Relaxed crystal structures

Sc2Zr8O19 (P-4m2), relaxed in r2SCAN:
{"group": "P-4m2", "cell": {"a": 3.597, "c": 25.477}, "sites": [["Sc", "2g", 0, 0.5, 0.4479], ["Zr", "2g", 0, 0.5, 0.05], ["Zr", "2g", 0, 0.5, 0.2519], ["Zr", "2g", 0, 0.5, 0.6458], ["Zr", "2g", 0, 0.5, 0.8495], ["O", "1a", 0, 0, 0], ["O", "1b", 0.5, 0.5, 0], ["O", "1c", 0.5, 0.5, 0.5], ["O", "2e", 0, 0, 0.1048], ["O", "2e", 0, 0, 0.2091], ["O", "2e", 0, 0, 0.313], ["O", "2e", 0, 0, 0.4172], ["O", "2f", 0.5, 0.5, 0.0962], ["O", "2f", 0.5, 0.5, 0.1939], ["O", "2f", 0.5, 0.5, 0.2934], ["O", "2f", 0.5, 0.5, 0.3942]]}

Sr2Zr7O16 (R-3), relaxed in r2SCANh:
{"group": "R-3", "cell": {"a": 6.402, "c": 26.779}, "sites": [["Sr", "6c", 0, 0, 0.3336], ["Zr", "3a", 0, 0, 0], ["Zr", "18f", 0.0017, 0.3712, 0.885], ["O", "6c", 0, 0, 0.2367], ["O", "6c", 0, 0, 0.4285], ["O", "18f", 0.0056, 0.2801, 0.9577], ["O", "18f", 0.0134, 0.2899, 0.1367]]}

BaSr3Zr4O12 (Pm), relaxed in r2SCAN:
{"group": "Pm", "cell": {"a": 5.845, "b": 8.259, "c": 5.862, "beta": 90.18}, "sites": [["Ba", "1a", 0.0002, 0, 0.0014], ["Sr", "1a", 0.4896, 0, 0.4873], ["Sr", "1b", 0.4981, 0.5, 0.5337], ["Sr", "1b", 0.9905, 0.5, 0.0411], ["Zr", "2c", 0.4952, 0.2531, 0.0117], ["Zr", "2c", 0.9963, 0.2524, 0.5154], ["O", "1a", 0.5437, 0, 0.0366], ["O", "1a", 0.9279, 0, 0.5099], ["O", "1b", 0.064, 0.5, 0.5087], ["O", "1b", 0.4231, 0.5, 0.9853], ["O", "2c", 0.2226, 0.2294, 0.2386], ["O", "2c", 0.2803, 0.2126, 0.7285], ["O", "2c", 0.7212, 0.2909, 0.2878], ["O", "2c", 0.7764, 0.2862, 0.7926]]}

HfZrO4 (P21/c), relaxed in r2SCAN:
{"group": "P2_1/c", "cell": {"a": 10.269, "b": 5.203, "c": 5.313, "beta": 99.43}, "sites": [["Zr", "4e", 0.8873, 0.0418, 0.2094], ["Hf", "4e", 0.3889, 0.0421, 0.2086], ["O", "4e", 0.7833, 0.3347, 0.3423], ["O", "4e", 0.2862, 0.3319, 0.3465], ["O", "4e", 0.975, 0.7571, 0.4781], ["O", "4e", 0.4738, 0.7578, 0.4783]]}
